Relaxed structures from a DFT study of interstitial N next to interstitial O in SiC (P63mc)

They can include metastable forms and reference structures, such as a clean host or a free molecule. Learned potentials proposed many of the starting structures, and made any amorphous part.

A periodic cell (C200NOSi200, charge +2, net moment 1 μB), relaxed in r2SCAN:
402
Lattice="15.3894 0 0 -7.6947 13.3276 0 0 0 20.1543" pbc="T T T"
Si 0 5.322 -0.002
Si 3.077 5.326 0.002
Si 6.154 5.322 -0.002
C -3.067 10.625 1.843
C 9.222 10.625 1.843
C 1.538 2.651 1.887
C 4.617 2.651 1.887
C 7.694 2.653 1.889
C 10.772 2.654 1.889
C 13.85 2.653 1.889
C 0.003 5.313 1.89
C 3.077 5.317 1.894
C 6.151 5.313 1.89
C 9.232 5.314 1.885
C 12.312 5.314 1.885
C -1.533 7.968 1.868
C 1.541 7.985 1.886
C 4.614 7.985 1.886
C 7.688 7.968 1.868
C 10.772 7.972 1.87
C 0.01 10.653 1.87
C 3.077 10.654 1.884
C 6.145 10.653 1.87
C -4.617 13.304 1.875
C -1.521 13.322 1.854
C 1.541 13.318 1.887
C 4.614 13.318 1.887
C 7.676 13.322 1.854
Si -6.198 12.402 2.421
Si -3.037 12.402 2.421
Si -0.003 1.763 2.508
Si 3.077 1.772 2.486
Si 6.158 1.763 2.508
Si 9.234 1.766 2.517
Si 12.31 1.766 2.517
Si -1.538 4.428 2.516
Si 1.541 4.427 2.521
Si 4.614 4.427 2.521
Si 7.693 4.428 2.516
Si 10.772 4.429 2.515
Si -3.074 7.088 2.502
Si 0.007 7.088 2.509
Si 3.077 7.095 2.517
Si 6.147 7.088 2.509
Si 9.229 7.088 2.502
Si -4.617 9.748 2.459
Si -1.513 9.74 2.466
Si 7.668 9.74 2.466
Si 1.544 9.761 2.51
Si 4.611 9.761 2.51
Si 0.005 12.427 2.505
Si 3.077 12.429 2.515
Si 6.149 12.427 2.505
C -6.207 12.379 4.291
C -3.028 12.379 4.291
C 3.077 1.73 4.42
C 0.003 1.758 4.413
C 6.152 1.758 4.413
C 9.231 1.765 4.416
C 12.313 1.765 4.416
C -1.535 4.425 4.415
C 1.546 4.409 4.424
C 4.608 4.409 4.424
C 7.69 4.425 4.415
C 10.772 4.428 4.413
C -3.073 7.088 4.402
C 0.013 7.079 4.407
C 3.077 7.089 4.415
C 6.141 7.079 4.407
C 9.228 7.088 4.402
C -4.617 9.744 4.365
C -1.49 9.72 4.351
C 7.645 9.72 4.351
C 1.545 9.76 4.409
C 4.61 9.76 4.409
C -0.006 12.427 4.413
C 3.077 12.429 4.414
C 6.16 12.428 4.413
Si -4.617 13.235 4.651
Si -3.012 10.587 4.886
Si 9.167 10.587 4.886
Si 1.533 2.635 5.049
Si 4.622 2.635 5.049
Si 7.694 2.651 5.038
Si 10.772 2.653 5.036
Si 13.85 2.651 5.038
Si 0.006 5.308 5.037
Si 3.077 5.314 5.044
Si 6.148 5.308 5.037
Si 9.231 5.31 5.033
Si 12.313 5.31 5.033
Si -1.522 7.957 5.018
Si 1.543 7.982 5.033
Si 4.612 7.982 5.033
Si 7.677 7.957 5.018
Si 10.772 7.96 5.013
Si 0.012 10.646 5.021
Si 6.143 10.646 5.021
Si 3.077 10.652 5.033
Si -7.685 13.316 5.018
Si -1.55 13.316 5.018
Si 1.538 13.318 5.033
Si 4.617 13.318 5.033
O -4.617 12.749 6.282
C -2.98 10.519 6.784
C 9.135 10.519 6.785
C -1.53 2.654 6.933
C 7.685 2.654 6.933
C 10.772 2.654 6.927
C 0.007 5.322 6.928
C 3.077 5.332 6.936
C 6.148 5.322 6.928
C 9.229 5.313 6.925
C 12.316 5.313 6.925
C -1.516 7.955 6.913
C 1.541 7.994 6.924
C 4.614 7.994 6.924
C 7.671 7.955 6.913
C 10.772 7.963 6.91
C -0.008 10.656 6.917
C 3.077 10.659 6.924
C 6.162 10.656 6.917
C -7.643 13.319 6.935
C -1.592 13.319 6.935
C 1.531 13.319 6.925
C 4.624 13.319 6.925
C 1.543 2.674 6.953
C 4.612 2.674 6.953
Si -4.617 11.16 6.98
Si -3.051 8.804 7.531
Si 9.205 8.804 7.531
Si -1.547 11.537 7.546
Si 7.701 11.537 7.546
C 3.077 0.069 7.568
Si 7.693 0.88 7.563
Si 10.772 0.883 7.56
Si 13.851 0.88 7.563
Si 9.233 3.541 7.56
Si 12.311 3.541 7.56
Si -0.009 3.569 7.573
Si 3.077 3.575 7.592
Si 6.164 3.569 7.573
Si -1.532 6.197 7.557
Si 1.539 6.223 7.564
Si 4.616 6.223 7.564
Si 7.686 6.197 7.557
Si 10.772 6.19 7.554
Si 0.004 8.876 7.553
Si 3.077 8.884 7.557
Si 6.151 8.876 7.553
Si 1.537 11.544 7.555
Si 4.617 11.544 7.555
Si 1.434 0.998 7.73
Si 4.721 0.998 7.73
N -4.617 12.165 8.32
C 10.772 6.23 9.448
C -3.09 8.923 9.432
C -0.005 8.896 9.448
C 6.159 8.896 9.448
C 9.245 8.923 9.432
C -1.556 11.571 9.446
C 7.71 11.571 9.446
C 7.691 0.895 9.46
C 10.772 0.891 9.454
C 13.853 0.895 9.46
C -0.01 3.583 9.469
C 3.077 3.577 9.488
C 6.165 3.583 9.469
C 9.234 3.559 9.455
C 12.31 3.559 9.455
C -1.548 6.238 9.452
C 1.536 6.234 9.459
C 4.619 6.234 9.459
C 7.703 6.238 9.452
C 3.077 8.894 9.452
C 1.534 11.557 9.45
C 4.621 11.557 9.45
C 1.505 0.964 9.588
C 4.65 0.964 9.588
C -4.617 11.769 9.657
Si 6.173 0.016 10.13
Si 9.235 0.005 10.082
Si 12.309 0.005 10.082
Si 15.371 0.016 10.13
Si -1.543 2.678 10.089
Si 1.522 2.739 10.149
Si 4.633 2.739 10.149
Si 7.698 2.678 10.089
Si 10.772 2.67 10.081
Si -3.08 5.338 10.079
Si 9.235 5.338 10.079
Si -0.007 5.359 10.089
Si 3.077 5.361 10.096
Si 6.162 5.359 10.089
Si -4.617 8.008 10.071
Si -1.541 8.014 10.076
Si 1.538 8.01 10.08
Si 4.616 8.01 10.08
Si 7.695 8.014 10.076
Si -3.049 10.682 10.121
Si 0 10.668 10.078
Si 3.077 10.668 10.078
Si 6.155 10.668 10.078
Si 9.204 10.682 10.121
Si 3.077 0.176 10.308
C -0.006 0.011 12.001
C 6.161 0.011 12.001
C 9.233 0.009 11.968
C 12.312 0.009 11.968
C -1.54 2.677 11.974
C 1.536 2.709 12.02
C 4.619 2.709 12.02
C 7.694 2.677 11.974
C 10.772 2.674 11.967
C -3.08 5.342 11.965
C 9.235 5.342 11.965
C -0.005 5.353 11.974
C 3.077 5.356 11.982
C 6.16 5.353 11.974
C -4.617 8.013 11.958
C -1.546 8.016 11.962
C 1.536 8.013 11.966
C 4.619 8.013 11.966
C 7.701 8.016 11.962
C -6.149 10.688 11.987
C -3.086 10.688 11.987
C -0.005 10.677 11.965
C 3.077 10.674 11.964
C 6.16 10.677 11.965
C 3.077 0.073 12.115
Si -0.005 1.799 12.625
Si 6.159 1.799 12.625
Si 9.234 1.787 12.603
Si 12.31 1.787 12.603
Si -1.541 4.457 12.603
Si 1.534 4.482 12.628
Si 4.621 4.482 12.628
Si 7.696 4.457 12.603
Si 10.772 4.451 12.599
Si -3.08 7.118 12.596
Si -0.004 7.127 12.601
Si 3.077 7.13 12.605
Si 6.158 7.127 12.601
Si 9.235 7.118 12.596
Si -4.617 9.78 12.613
Si -1.536 9.785 12.608
Si 1.539 9.786 12.598
Si 4.616 9.786 12.598
Si 7.691 9.785 12.608
Si 0.007 12.448 12.615
Si 3.077 12.449 12.6
Si 6.147 12.448 12.615
Si -6.166 12.465 12.649
Si -3.069 12.465 12.649
Si 3.077 1.849 12.686
C 0 1.789 14.511
C 6.155 1.789 14.511
C 9.233 1.784 14.495
C 12.311 1.784 14.495
C 10.772 4.449 14.491
C -1.539 4.452 14.495
C 1.537 4.465 14.514
C 4.618 4.465 14.514
C 7.694 4.452 14.495
C -3.079 7.115 14.488
C -0.002 7.12 14.493
C 3.077 7.122 14.497
C 6.157 7.12 14.493
C 9.234 7.115 14.487
C -4.617 9.781 14.498
C -1.54 9.783 14.495
C 1.538 9.783 14.49
C 4.617 9.783 14.49
C 7.695 9.783 14.495
C -6.16 12.448 14.524
C -3.075 12.448 14.524
C 0.003 12.446 14.502
C 3.077 12.446 14.491
C 6.152 12.446 14.502
C 3.077 1.81 14.551
Si -0.007 0.01 15.131
Si 3.077 0.016 15.138
Si 6.162 0.01 15.131
Si 9.237 0.007 15.119
Si 12.308 0.007 15.119
Si -1.543 2.676 15.123
Si 1.532 2.689 15.144
Si 4.623 2.689 15.144
Si 7.698 2.676 15.123
Si 10.772 2.672 15.117
Si -3.08 5.337 15.115
Si -0.005 5.345 15.124
Si 3.077 5.349 15.132
Si 6.159 5.345 15.124
Si 9.234 5.337 15.115
Si -4.617 7.999 15.114
Si -1.541 8.002 15.115
Si 1.538 8.007 15.118
Si 4.617 8.007 15.118
Si 7.695 8.002 15.115
Si -6.158 10.667 15.126
Si -3.077 10.667 15.126
Si 0.002 10.668 15.119
Si 3.077 10.669 15.114
Si 6.152 10.668 15.119
C 3.077 0.004 17.016
C 6.159 0.004 17.012
C 9.236 0.002 17.003
C 12.309 0.002 17.003
C 15.385 0.004 17.012
C -1.542 2.67 17.007
C 1.534 2.674 17.023
C 4.621 2.674 17.023
C 7.696 2.67 17.007
C 10.772 2.667 17.005
C -3.079 5.331 17.002
C -0.002 5.334 17.01
C 3.077 5.336 17.015
C 6.157 5.334 17.01
C 9.234 5.331 17.002
C -1.539 7.996 17
C 1.538 7.998 17.004
C 4.616 7.998 17.004
C 7.694 7.996 17
C 10.772 7.993 16.997
C -3.078 10.66 17.007
C 0.001 10.662 17.003
C 3.077 10.663 17.001
C 6.153 10.662 17.003
C 9.232 10.66 17.007
Si 1.535 0.893 17.637
Si 4.619 0.893 17.637
Si 7.701 0.892 17.632
Si 10.772 0.89 17.634
Si 13.843 0.892 17.632
Si -0.006 3.558 17.642
Si 3.077 3.559 17.644
Si 6.16 3.558 17.642
Si 9.235 3.555 17.635
Si 12.309 3.555 17.635
Si -1.541 6.217 17.632
Si 1.537 6.222 17.639
Si 4.618 6.222 17.639
Si 7.696 6.217 17.632
Si 10.772 6.216 17.629
Si -3.078 8.878 17.625
Si 0 8.884 17.631
Si 3.077 8.886 17.633
Si 6.154 8.884 17.631
Si 9.233 8.878 17.625
Si -4.617 11.549 17.629
Si -1.536 11.55 17.628
Si 7.69 11.55 17.628
Si 1.541 11.552 17.63
Si 4.614 11.552 17.63
C 1.536 0.883 19.529
C 4.619 0.883 19.529
C 7.702 0.887 19.522
C 10.772 0.884 19.53
C 13.842 0.887 19.522
C -0.003 3.548 19.535
C 3.077 3.549 19.537
C 6.157 3.548 19.535
C 9.234 3.547 19.53
C 12.31 3.547 19.53
C -1.539 6.207 19.526
C 1.538 6.213 19.534
C 4.616 6.213 19.534
C 7.693 6.207 19.526
C 10.772 6.206 19.524
C -3.077 8.867 19.514
C 0.001 8.878 19.525
C 3.077 8.88 19.528
C 6.154 8.878 19.525
C 9.232 8.867 19.514
C -4.617 11.54 19.52
C -1.535 11.544 19.518
C 1.542 11.547 19.523
C 4.613 11.547 19.523
C 7.69 11.544 19.518
Si 1.537 2.66 20.147
Si 4.618 2.66 20.147
Si 9.233 5.32 20.148
Si 12.311 5.32 20.148
Si -1.537 7.98 20.136
Si 1.54 7.99 20.149
Si 4.615 7.99 20.149
Si 7.691 7.98 20.136
Si 10.772 7.98 20.133
Si -3.073 10.642 20.116
Si 9.228 10.642 20.116
Si 0.006 10.656 20.136
Si 3.077 10.657 20.147
Si 6.148 10.656 20.136
Si -4.617 13.319 20.129
Si -1.527 13.325 20.127
Si 1.541 13.322 20.148
Si 4.613 13.322 20.148
Si 7.682 13.325 20.127
Si 7.697 2.659 20.151
Si 10.772 2.659 20.152
Si 13.847 2.659 20.151

A periodic cell (C200NOSi200, charge +1), relaxed in r2SCAN:
402
Lattice="15.3894 0 0 -7.6947 13.3276 0 0 0 20.1543" pbc="T T T"
Si 10.772 2.658 -0.002
Si 0 5.323 -0.001
Si 3.077 5.326 0.002
Si 6.155 5.322 -0.001
C -3.067 10.625 1.841
C 9.222 10.625 1.841
C 1.538 2.652 1.887
C 4.617 2.651 1.888
C 7.694 2.653 1.889
C 10.772 2.654 1.889
C 13.85 2.653 1.889
C 0.003 5.314 1.89
C 3.077 5.318 1.894
C 6.151 5.313 1.89
C 9.232 5.314 1.885
C 12.312 5.314 1.885
C -1.533 7.969 1.868
C 1.541 7.986 1.886
C 4.614 7.985 1.886
C 7.688 7.968 1.867
C 10.772 7.97 1.867
C 0.009 10.654 1.87
C 3.077 10.654 1.884
C 6.145 10.654 1.869
C -4.617 13.304 1.873
C -1.521 13.322 1.854
C 1.541 13.318 1.887
C 4.614 13.318 1.887
C 7.676 13.322 1.853
Si -6.197 12.401 2.423
Si -3.038 12.401 2.424
Si -0.002 1.763 2.51
Si 3.077 1.772 2.49
Si 6.157 1.763 2.511
Si 9.234 1.766 2.518
Si 12.311 1.766 2.518
Si -1.538 4.428 2.518
Si 1.541 4.428 2.523
Si 4.614 4.428 2.523
Si 7.692 4.428 2.518
Si 10.772 4.429 2.516
Si -3.075 7.089 2.504
Si 0.006 7.089 2.511
Si 3.077 7.096 2.519
Si 6.148 7.089 2.511
Si 9.229 7.089 2.504
Si -4.617 9.746 2.46
Si -1.515 9.741 2.47
Si 7.669 9.74 2.468
Si 1.543 9.763 2.512
Si 4.612 9.763 2.512
Si 0.005 12.428 2.508
Si 3.078 12.429 2.517
Si 6.151 12.428 2.508
C 7.646 9.721 4.348
C -6.206 12.376 4.288
C -3.029 12.378 4.289
C 3.077 1.732 4.421
C 0.004 1.759 4.413
C 6.151 1.759 4.413
C 9.232 1.765 4.416
C 12.313 1.765 4.416
C -1.534 4.425 4.415
C 1.546 4.413 4.423
C 4.608 4.412 4.423
C 7.69 4.425 4.415
C 10.772 4.428 4.413
C -3.073 7.087 4.402
C 0.012 7.082 4.407
C 3.077 7.092 4.415
C 6.142 7.08 4.407
C 9.228 7.087 4.402
C -4.617 9.739 4.356
C -1.494 9.723 4.352
C 1.544 9.763 4.409
C 4.611 9.762 4.409
C -0.006 12.429 4.413
C 3.078 12.43 4.414
C 6.162 12.428 4.413
Si -4.618 13.234 4.661
Si -3.022 10.586 4.901
Si 9.174 10.581 4.895
Si 7.693 2.651 5.041
Si 10.772 2.653 5.038
Si 13.852 2.651 5.041
Si 0.006 5.311 5.039
Si 3.077 5.316 5.045
Si 6.149 5.31 5.039
Si 9.231 5.311 5.035
Si 12.314 5.311 5.035
Si -1.524 7.962 5.021
Si 1.542 7.985 5.035
Si 4.613 7.985 5.035
Si 7.678 7.961 5.02
Si 10.772 7.963 5.015
Si 0.007 10.647 5.025
Si 6.148 10.647 5.025
Si 3.078 10.653 5.035
Si -7.68 13.314 5.023
Si -1.553 13.314 5.023
Si 1.537 13.318 5.036
Si 4.619 13.317 5.036
Si 1.532 2.639 5.055
Si 4.622 2.638 5.056
O -4.62 12.765 6.278
C -2.998 10.522 6.786
C 9.145 10.508 6.773
C -1.53 2.654 6.933
C 7.686 2.654 6.933
C 10.773 2.654 6.928
C 0.003 5.331 6.929
C 3.078 5.336 6.936
C 6.151 5.328 6.929
C 9.229 5.313 6.925
C 12.316 5.313 6.925
C -1.52 7.96 6.914
C 1.54 7.997 6.924
C 4.615 7.997 6.924
C 7.673 7.956 6.914
C 10.773 7.958 6.91
C -0.013 10.658 6.918
C 3.078 10.66 6.925
C 6.17 10.659 6.918
C -7.642 13.32 6.935
C -1.587 13.32 6.935
C 1.533 13.32 6.926
C 4.625 13.32 6.926
C 1.532 2.694 6.952
C 4.621 2.689 6.953
Si -4.626 11.207 7.032
C 3.079 0.143 7.549
Si -3.057 8.814 7.533
Si 9.21 8.81 7.531
Si -1.565 11.538 7.548
Si 7.726 11.536 7.548
Si 7.69 0.877 7.563
Si 10.774 0.881 7.559
Si 13.858 0.876 7.562
Si 9.233 3.541 7.561
Si 12.313 3.541 7.561
Si -0.009 3.576 7.572
Si 3.077 3.575 7.59
Si 6.163 3.573 7.572
Si -1.534 6.203 7.558
Si 1.538 6.225 7.563
Si 4.617 6.225 7.563
Si 7.688 6.201 7.558
Si 10.773 6.192 7.554
Si 0 8.88 7.553
Si 3.078 8.886 7.557
Si 6.155 8.88 7.553
Si 1.534 11.545 7.555
Si 4.623 11.544 7.555
Si 1.448 1.002 7.72
Si 4.712 0.997 7.721
N -4.677 12.201 8.329
C 10.772 6.232 9.449
C -3.087 8.927 9.434
C -0.004 8.897 9.449
C 6.16 8.897 9.449
C 9.242 8.927 9.434
C -1.55 11.573 9.446
C 7.709 11.571 9.447
C 7.693 0.896 9.46
C 10.773 0.891 9.454
C 13.853 0.895 9.46
C -0.009 3.584 9.469
C 3.078 3.576 9.487
C 6.165 3.583 9.469
C 9.235 3.56 9.455
C 12.31 3.56 9.455
C -1.547 6.239 9.453
C 1.536 6.235 9.459
C 4.619 6.235 9.459
C 7.702 6.238 9.453
C 3.078 8.894 9.452
C 1.536 11.556 9.451
C 4.621 11.556 9.451
C 1.506 0.962 9.589
C 4.65 0.959 9.59
C -4.62 11.732 9.691
Si -0.011 0.017 10.124
Si 6.169 0.017 10.125
Si 9.235 0.005 10.08
Si 12.312 0.005 10.079
Si -1.542 2.677 10.086
Si 1.523 2.73 10.145
Si 4.632 2.729 10.145
Si 7.698 2.678 10.086
Si 10.773 2.67 10.08
Si -3.08 5.341 10.078
Si 9.236 5.341 10.078
Si -0.008 5.358 10.087
Si 3.078 5.357 10.093
Si 6.163 5.358 10.087
Si -4.617 8.018 10.066
Si -1.546 8.02 10.074
Si 1.537 8.011 10.079
Si 4.619 8.011 10.079
Si 7.701 8.019 10.074
Si -6.169 10.706 10.127
Si -3.065 10.707 10.119
Si -0.005 10.673 10.074
Si 3.078 10.67 10.076
Si 6.162 10.672 10.074
Si 3.077 0.146 10.29
C -0.006 0.009 12.001
C 6.162 0.009 12.002
C 9.233 0.009 11.968
C 12.312 0.009 11.968
C -1.539 2.677 11.973
C 1.536 2.708 12.02
C 4.619 2.708 12.02
C 7.694 2.677 11.973
C 10.773 2.673 11.967
C -3.08 5.342 11.965
C 9.235 5.342 11.965
C -0.004 5.353 11.974
C 3.078 5.355 11.982
C 6.159 5.352 11.974
C -4.617 8.013 11.958
C -1.545 8.016 11.963
C 1.536 8.013 11.966
C 4.619 8.012 11.967
C 7.7 8.015 11.963
C -6.157 10.68 12.002
C -3.079 10.682 11.997
C -0.004 10.676 11.965
C 3.078 10.674 11.964
C 6.159 10.675 11.966
C 3.078 0.072 12.111
Si -0.003 1.796 12.621
Si 6.158 1.796 12.621
Si 9.234 1.786 12.601
Si 12.311 1.786 12.6
Si -1.541 4.456 12.601
Si 1.534 4.479 12.626
Si 4.621 4.479 12.625
Si 7.696 4.456 12.601
Si 10.772 4.451 12.597
Si -3.08 7.12 12.593
Si -0.005 7.127 12.599
Si 3.078 7.13 12.603
Si 6.16 7.127 12.599
Si 9.235 7.12 12.593
Si -4.617 9.784 12.612
Si -1.539 9.786 12.609
Si 1.538 9.787 12.596
Si 4.618 9.787 12.596
Si 7.692 9.785 12.611
Si 0.006 12.447 12.612
Si 3.078 12.449 12.597
Si 6.15 12.447 12.612
Si -6.163 12.46 12.646
Si -3.071 12.461 12.645
Si 3.078 1.842 12.679
C 0 1.788 14.51
C 3.077 1.809 14.549
C 6.155 1.788 14.51
C 9.233 1.783 14.494
C 12.311 1.783 14.494
C 10.772 4.448 14.491
C -1.539 4.451 14.495
C 1.537 4.464 14.513
C 4.618 4.464 14.513
C 7.694 4.451 14.495
C -3.078 7.115 14.488
C -0.002 7.119 14.493
C 3.077 7.122 14.496
C 6.157 7.119 14.493
C 9.233 7.115 14.488
C -4.617 9.78 14.501
C -1.537 9.781 14.499
C 1.538 9.782 14.49
C 4.616 9.782 14.49
C 7.691 9.78 14.501
C -6.16 12.448 14.525
C -3.075 12.448 14.524
C 0.003 12.445 14.502
C 3.078 12.446 14.491
C 6.152 12.445 14.502
Si -0.006 0.009 15.129
Si 3.078 0.015 15.136
Si 6.161 0.009 15.129
Si 9.236 0.006 15.117
Si 12.308 0.006 15.117
Si -1.542 2.675 15.121
Si 1.533 2.687 15.141
Si 4.622 2.687 15.141
Si 7.697 2.675 15.121
Si 10.772 2.671 15.116
Si -3.079 5.337 15.113
Si -0.004 5.344 15.123
Si 3.077 5.348 15.13
Si 6.159 5.344 15.123
Si 9.234 5.337 15.113
Si -4.617 8 15.113
Si -1.54 8.002 15.115
Si 1.538 8.006 15.116
Si 4.617 8.006 15.116
Si 7.694 8.002 15.116
Si -6.158 10.666 15.125
Si -3.076 10.666 15.125
Si 0.003 10.667 15.119
Si 3.077 10.668 15.113
Si 6.152 10.667 15.119
C 3.078 0.004 17.016
C 6.159 0.004 17.012
C 9.236 0.002 17.003
C 12.309 0.002 17.003
C 15.385 0.004 17.012
C -1.542 2.67 17.007
C 1.534 2.673 17.022
C 4.621 2.673 17.022
C 7.697 2.669 17.007
C 10.772 2.667 17.004
C -3.079 5.331 17.001
C -0.002 5.334 17.01
C 3.077 5.336 17.015
C 6.157 5.334 17.009
C 9.234 5.331 17.001
C -1.539 7.995 17.001
C 1.539 7.998 17.004
C 4.616 7.998 17.004
C 7.693 7.994 17.002
C 10.772 7.992 16.998
C -3.077 10.66 17.007
C 0.002 10.662 17.004
C 3.077 10.663 17.001
C 6.153 10.662 17.004
C 9.232 10.66 17.007
Si 1.536 0.892 17.637
Si 4.619 0.892 17.637
Si 7.701 0.892 17.632
Si 10.772 0.89 17.634
Si 13.844 0.892 17.632
Si -0.005 3.557 17.641
Si 3.077 3.559 17.644
Si 6.16 3.557 17.641
Si 9.235 3.554 17.634
Si 12.309 3.554 17.634
Si -1.541 6.217 17.633
Si 1.537 6.221 17.639
Si 4.618 6.221 17.639
Si 7.696 6.217 17.633
Si 10.772 6.215 17.629
Si -3.078 8.878 17.624
Si 0 8.884 17.631
Si 3.077 8.886 17.633
Si 6.155 8.884 17.631
Si 9.233 8.878 17.624
Si -4.617 11.549 17.629
Si -1.536 11.55 17.628
Si 7.691 11.55 17.628
Si 1.541 11.552 17.63
Si 4.614 11.552 17.63
C 1.536 0.883 19.528
C 4.619 0.883 19.528
C 7.702 0.887 19.522
C 10.772 0.884 19.53
C 13.842 0.887 19.522
C -0.003 3.548 19.535
C 3.077 3.549 19.537
C 6.157 3.547 19.535
C 9.234 3.547 19.53
C 12.31 3.547 19.53
C -1.539 6.207 19.526
C 1.538 6.214 19.534
C 4.617 6.213 19.534
C 7.694 6.206 19.526
C 10.772 6.205 19.523
C -3.077 8.867 19.513
C 0.001 8.878 19.525
C 3.077 8.88 19.528
C 6.154 8.878 19.525
C 9.232 8.866 19.513
C -4.617 11.54 19.519
C -1.535 11.544 19.518
C 1.542 11.548 19.524
C 4.613 11.548 19.524
C 7.69 11.544 19.518
Si 1.537 2.66 20.149
Si 4.618 2.66 20.149
Si 9.233 5.32 20.149
Si 12.311 5.32 20.149
Si -1.537 7.981 20.137
Si 7.692 7.98 20.136
Si 10.772 7.979 20.133
Si -3.074 10.642 20.117
Si 9.228 10.642 20.116
Si 0.006 10.657 20.138
Si 3.077 10.657 20.148
Si 6.149 10.657 20.137
Si -4.617 13.319 20.131
Si -1.527 13.325 20.128
Si 1.541 13.322 20.149
Si 4.614 13.322 20.149
Si 7.682 13.325 20.128
Si 7.697 2.659 20.152
Si 13.847 2.659 20.152
Si 1.54 7.991 20.15
Si 4.615 7.991 20.15
